Relaxed structures from a DFT study of Nb on Cu's site at the coherent twin boundary on (111) in Cu (Fm-3m)

They can include metastable forms and reference structures, such as a clean host or a free molecule. Learned potentials proposed many of the starting structures, and made any amorphous part.

A guest at one site (Cu191Nb), relaxed in r2SCAN:
192
Lattice="7.5852 -4.3793 0 0 8.7586 0 0 0 33.0426" pbc="T T T"
Cu 5.07 -2.927 2.065
Cu 1.297 -0.749 2.123
Cu 3.807 -0.74 2.075
Cu 6.323 -0.712 2.075
Cu 0 1.497 2.123
Cu 2.516 1.452 2.065
Cu 5.041 1.452 2.075
Cu 3.778 3.639 2.075
Cu 6.288 3.631 2.123
Cu 1.262 3.667 2.075
Cu 2.545 5.832 2.075
Cu 0 5.854 2.065
Cu 5.063 -1.463 4.138
Cu 3.787 0.726 4.138
Cu 6.32 0.737 4.138
Cu 2.522 2.917 4.138
Cu 1.265 5.116 4.138
Cu 3.798 5.105 4.138
Cu 6.321 -3.649 4.155
Cu 2.548 -1.471 4.162
Cu 1.264 0.73 4.155
Cu 0 2.942 4.162
Cu 5.037 2.908 4.162
Cu 0 7.299 4.155
Cu 3.802 -2.195 6.214
Cu 6.322 -2.188 6.204
Cu 0 0 6.214
Cu 2.529 -0.002 6.204
Cu 5.057 0 6.203
Cu 1.263 2.191 6.204
Cu 3.784 2.184 6.214
Cu 6.319 2.19 6.204
Cu 0 4.39 6.214
Cu 2.528 4.379 6.203
Cu 5.056 4.378 6.204
Cu 1.266 6.569 6.204
Cu 5.061 -2.922 8.275
Cu 1.266 -0.731 8.272
Cu 3.792 -0.73 8.27
Cu 6.321 -0.731 8.27
Cu 0 1.461 8.272
Cu 2.525 1.458 8.275
Cu 5.057 1.461 8.27
Cu 1.264 3.648 8.27
Cu 3.794 3.65 8.27
Cu 6.32 3.649 8.272
Cu 0 5.843 8.275
Cu 2.528 5.84 8.27
Cu 3.793 -2.19 10.337
Cu 6.323 -2.189 10.339
Cu 0 0 10.333
Cu 2.528 -0.001 10.339
Cu 5.057 0 10.333
Cu 1.263 2.19 10.339
Cu 3.792 2.189 10.337
Cu 6.32 2.191 10.339
Cu 0 4.38 10.337
Cu 2.528 4.379 10.333
Cu 5.057 4.378 10.339
Cu 1.265 6.57 10.339
Cu 6.322 -3.65 12.395
Cu 2.529 -1.46 12.398
Cu 5.058 -1.459 12.395
Cu 1.264 0.73 12.395
Cu 3.793 0.729 12.395
Cu 6.32 0.73 12.395
Cu 0 2.92 12.398
Cu 2.527 2.92 12.395
Cu 5.056 2.919 12.398
Cu 1.265 5.11 12.395
Cu 3.792 5.108 12.395
Cu 0 7.3 12.395
Cu 5.057 -2.92 14.455
Cu 1.265 -0.73 14.456
Cu 3.794 -0.73 14.456
Cu 6.32 -0.729 14.456
Cu 0 1.46 14.456
Cu 2.528 1.459 14.455
Cu 5.056 1.459 14.456
Cu 3.792 3.65 14.456
Cu 6.32 3.649 14.456
Cu 1.265 3.65 14.456
Cu 0 5.84 14.455
Cu 2.529 5.838 14.456
Cu 3.793 -2.19 16.516
Cu 6.321 -2.189 16.516
Cu 0 0 16.516
Cu 2.529 0 16.516
Cu 5.057 0 16.516
Cu 1.264 2.19 16.516
Cu 3.793 2.19 16.516
Cu 6.321 2.189 16.516
Cu 0 4.379 16.516
Cu 2.528 4.379 16.516
Cu 5.056 4.379 16.516
Cu 1.264 6.569 16.516
Cu 6.32 -3.649 18.575
Cu 2.528 -1.459 18.577
Cu 5.056 -1.459 18.575
Cu 1.265 0.73 18.575
Cu 3.794 0.73 18.575
Cu 6.32 0.729 18.575
Cu 0 2.919 18.577
Cu 2.529 2.921 18.575
Cu 5.057 2.92 18.577
Cu 1.265 5.108 18.575
Cu 3.792 5.109 18.575
Cu 0 7.298 18.575
Cu 5.056 -2.919 20.633
Cu 1.264 -0.73 20.636
Cu 3.793 -0.729 20.636
Cu 6.32 -0.73 20.636
Cu 0 1.459 20.636
Cu 2.529 1.46 20.633
Cu 5.058 1.459 20.636
Cu 1.265 3.649 20.636
Cu 6.322 3.65 20.636
Cu 3.792 3.651 20.636
Cu 0 5.838 20.633
Cu 2.527 5.838 20.636
Cu 3.792 -2.189 22.695
Cu 6.32 -2.191 22.693
Cu 0 0 22.698
Cu 2.528 0.001 22.693
Cu 5.057 0 22.699
Cu 1.265 2.188 22.693
Cu 3.793 2.19 22.695
Cu 6.323 2.189 22.693
Cu 0 4.379 22.695
Cu 2.528 4.379 22.699
Cu 5.057 4.381 22.693
Cu 1.263 6.569 22.693
Cu 6.32 -3.649 24.76
Cu 2.525 -1.458 24.757
Cu 5.057 -1.461 24.761
Cu 1.266 0.731 24.76
Cu 3.792 0.73 24.761
Cu 6.321 0.731 24.761
Cu 0 2.915 24.757
Cu 2.528 2.919 24.761
Cu 5.061 2.922 24.757
Cu 1.264 5.11 24.761
Cu 3.794 5.109 24.761
Cu 0 7.297 24.76
Cu 3.784 -2.184 26.818
Cu 6.319 -2.19 26.827
Cu 0 0 26.817
Cu 2.529 0.002 26.827
Cu 5.057 0 26.829
Cu 1.266 2.19 26.827
Cu 3.802 2.195 26.818
Cu 6.322 2.188 26.827
Cu 0 4.369 26.818
Cu 2.528 4.379 26.829
Cu 5.056 4.381 26.827
Cu 1.263 6.567 26.827
Cu 5.037 -2.908 28.869
Cu 1.264 -0.73 28.876
Cu 3.787 -0.726 28.894
Cu 6.32 -0.737 28.894
Cu 0 1.46 28.876
Cu 2.548 1.471 28.869
Cu 5.063 1.463 28.894
Cu 1.265 3.642 28.894
Cu 6.321 3.649 28.876
Cu 3.798 3.654 28.894
Cu 0 5.816 28.869
Cu 2.522 5.842 28.894
Cu 6.288 -3.631 30.909
Cu 1.297 0.749 30.909
Cu 0 7.261 30.909
Cu 2.516 -1.452 30.966
Cu 5.041 -1.452 30.956
Cu 3.807 0.74 30.956
Cu 6.323 0.712 30.956
Cu 0 2.905 30.966
Cu 2.545 2.927 30.956
Cu 5.07 2.927 30.966
Cu 1.262 5.092 30.956
Cu 3.778 5.119 30.956
Cu 3.793 -2.19 33.037
Cu 6.291 -2.139 33.037
Nb 0 0 33.037
Cu 2.587 0 33.037
Cu 5.057 0 33.037
Cu 6.291 2.139 33.037
Cu 1.294 2.241 33.037
Cu 3.793 2.19 33.037
Cu 0 4.379 33.037
Cu 2.528 4.379 33.037
Cu 4.998 4.379 33.037
Cu 1.294 6.518 33.037
